Relaxed crystal structures

ScTaOs2 (Fm-3m), relaxed in r2SCAN:
{"group": "Fm-3m", "cell": {"a": 6.357}, "sites": [["Sc", "4a", 0, 0, 0], ["Ta", "4b", 0.5, 0.5, 0.5], ["Os", "8c", 0.25, 0.25, 0.25]]}

Ni2TaGa (Fm-3m), relaxed in r2SCAN:
{"group": "Fm-3m", "cell": {"a": 5.922}, "sites": [["Ni", "8c", 0.25, 0.25, 0.25], ["Ta", "4a", 0, 0, 0], ["Ga", "4b", 0.5, 0.5, 0.5]]}

Fe2TaGa (Fm-3m), relaxed in r2SCAN:
{"group": "Fm-3m", "cell": {"a": 5.972}, "sites": [["Fe", "8c", 0.25, 0.25, 0.25], ["Ta", "4a", 0, 0, 0], ["Ga", "4b", 0.5, 0.5, 0.5]]}

Ni2TaAl (Fm-3m), relaxed in r2SCAN:
{"group": "Fm-3m", "cell": {"a": 5.935}, "sites": [["Ni", "8c", 0.25, 0.25, 0.25], ["Ta", "4a", 0, 0, 0], ["Al", "4b", 0.5, 0.5, 0.5]]}

YTaRu2 (Fm-3m), relaxed in r2SCAN:
{"group": "Fm-3m", "cell": {"a": 6.511}, "sites": [["Y", "4a", 0, 0, 0], ["Ta", "4b", 0.5, 0.5, 0.5], ["Ru", "8c", 0.25, 0.25, 0.25]]}

ZrTaTc2 (Fm-3m), relaxed in r2SCAN:
{"group": "Fm-3m", "cell": {"a": 6.438}, "sites": [["Zr", "4a", 0, 0, 0], ["Ta", "4b", 0.5, 0.5, 0.5], ["Tc", "8c", 0.25, 0.25, 0.25]]}

ScTaRu2 (Fm-3m), relaxed in r2SCAN:
{"group": "Fm-3m", "cell": {"a": 6.329}, "sites": [["Sc", "4a", 0, 0, 0], ["Ta", "4b", 0.5, 0.5, 0.5], ["Ru", "8c", 0.25, 0.25, 0.25]]}
